Relaxed surfaces of BaGe2Rh3 (P6/mmm)

Miller indices refer to the conventional cell with roughly a = 5.8 Å, c = 3.8 Å. A slab's termination, or an adsorbate's site, needn't be the most stable one. Unless it was free, the lattice is the bulk crystal's, which may come from another functional.

A (10-11) slab (10 Ba, 20 Ge and 30 Rh atoms), relaxed in r2SCAN:
60
Lattice="6.9288 0 0 1.9453 10.6434 0 0 0 30.6869" pbc="T T F"
Rh 4.455 8.555 8.324
Ge 2.386 4.268 8.378
Ge 6.61 9.608 8.403
Ba 1.812 0.864 8.909
Ba 6.37 6.163 8.892
Rh 2.922 6.307 9.48
Rh 1.712 8.875 9.509
Rh 5.386 0.936 9.641
Rh 4.224 3.533 9.694
Ge 6.524 3.022 10.235
Ge 3.905 8.296 10.559
Rh 1.675 4.039 10.83
Rh 6.085 9.314 10.842
Ge 3.925 5.201 11.398
Ge 8.365 10.347 11.425
Rh 0.412 1.835 12.311
Ba 3.849 1.833 12.303
Rh 6.097 4.453 12.286
Ba 1.324 7.099 12.293
Rh 3.652 9.833 12.448
Rh 4.93 7.173 12.495
Ge 1.402 3.916 13.336
Ge 5.937 9.284 13.318
Rh 3.626 4.939 13.877
Rh 8.105 10.3 13.936
Ge 1.395 0.731 14.331
Ge 5.906 5.905 14.33
Rh 3.586 0.08 15.299
Rh 2.372 2.733 15.343
Ba 5.836 2.733 15.343
Ba 3.344 8.054 15.343
Rh 6.809 8.054 15.343
Rh 1.157 5.385 15.388
Ge 3.348 4.735 16.356
Ge 7.711 10.204 16.357
Rh 1.117 0.526 16.81
Rh 5.512 5.808 16.751
Ge 3.341 1.549 17.35
Ge 7.681 6.824 17.369
Rh 3.037 6.276 18.239
Rh 1.759 8.935 18.192
Rh 5.575 1.013 18.401
Ba 0.894 3.632 18.384
Rh 4.331 3.63 18.376
Ba 5.365 9.01 18.394
Ge 0.819 0.264 19.289
Ge 5.252 5.761 19.262
Rh 7.532 6.794 19.845
Rh 3.068 1.426 19.857
Ge 2.783 7.813 20.128
Ge 5.148 2.443 20.452
Rh 0.519 1.932 20.993
Rh 6.286 4.529 21.045
Rh 4.976 7.234 21.178
Rh 3.767 9.802 21.207
Ba 2.931 4.601 21.778
Ba 7.247 9.945 21.795
Ge 2.357 1.197 22.309
Ge 7.008 6.5 22.284
Rh 2.234 7.554 22.363
